Relaxed structures: Zn0.0625Cd0.9375Te/Cd0.9375Mg0.0625Te on CdTe(001)

Each layer is strained to the substrate's lattice, and an alloy is one quasirandom cell.

A superlattice of the two layers (Cd45MgTe48Zn2), relaxed in r2SCAN:
96
Lattice="9.232 0 0 0 9.232 0 0 0 38.9303" pbc="T T T"
Zn 0.002 0.003 0.788
Cd 4.615 0.002 0.786
Cd 0.001 4.616 0.762
Cd 4.615 4.615 0.775
Te 2.203 0.001 2.301
Te 7.03 0.002 2.298
Te 2.306 4.616 2.393
Te 6.926 4.616 2.391
Cd 2.291 2.282 3.983
Cd 6.941 2.282 3.982
Cd 2.291 6.951 3.982
Cd 6.941 6.951 3.98
Te 0 2.309 5.633
Te 4.616 2.301 5.601
Te 0 6.924 5.632
Te 4.617 6.932 5.6
Cd 4.616 0 7.242
Cd 0 0 7.254
Cd 0 4.616 7.262
Cd 4.616 4.616 7.25
Te 2.31 0 8.872
Te 6.922 0 8.872
Te 2.302 4.616 8.901
Te 6.93 4.616 8.901
Cd 2.282 2.292 10.521
Cd 6.951 2.292 10.522
Cd 2.282 6.94 10.522
Cd 6.951 6.94 10.522
Te 4.616 2.309 12.112
Te 4.616 6.923 12.112
Te 0 2.204 12.2
Te 0 7.027 12.2
Zn 0 0 13.712
Cd 4.616 0 13.736
Cd 0 4.616 13.715
Cd 4.616 4.616 13.734
Te 2.196 0 15.236
Te 7.036 0 15.237
Te 2.303 4.615 15.347
Te 6.929 4.615 15.347
Cd 2.285 2.272 16.926
Cd 6.947 2.272 16.927
Cd 2.286 6.958 16.925
Cd 6.947 6.959 16.926
Te 4.616 2.285 18.533
Te 4.616 6.947 18.534
Te 0.001 2.3 18.587
Te 0.001 6.93 18.587
Cd 0.001 -0.001 20.222
Cd 4.615 0 20.199
Cd 0.001 4.615 20.208
Cd 4.615 4.616 20.152
Te 2.315 0.002 21.842
Te 6.917 0.001 21.838
Te 2.323 4.613 21.82
Te 6.909 4.614 21.816
Cd 2.312 2.313 23.471
Cd 6.92 2.313 23.462
Cd 2.312 6.918 23.462
Cd 6.919 6.918 23.459
Te 4.62 2.309 25.105
Te 9.228 2.31 25.097
Te 4.617 6.923 25.097
Te 9.231 6.922 25.089
Cd 4.624 4.618 26.733
Cd 9.224 4.618 26.729
Cd 4.624 9.23 26.733
Cd 9.224 9.229 26.729
Te 2.308 4.617 28.351
Te 6.924 4.646 28.378
Te 2.308 9.23 28.356
Te 6.923 9.202 28.382
Cd 2.312 2.311 29.983
Cd 6.919 2.311 29.975
Cd 2.312 6.92 29.992
Mg 6.92 6.921 29.984
Te 4.617 2.321 31.622
Te 9.231 2.314 31.605
Te 4.646 6.91 31.597
Te 9.202 6.918 31.578
Cd 9.229 4.624 33.234
Cd 4.618 9.224 33.225
Cd 9.229 9.224 33.214
Cd 4.618 4.624 33.275
Te 2.302 9.228 34.842
Te 2.287 4.621 34.892
Te 6.945 4.618 34.901
Te 6.929 9.231 34.851
Cd 2.275 2.287 36.498
Cd 6.956 2.286 36.508
Cd 2.275 6.946 36.508
Cd 6.956 6.946 36.512
Te 4.613 2.306 38.086
Te 4.615 6.927 38.091
Te 0.003 2.195 38.191
Te 0.001 7.039 38.196
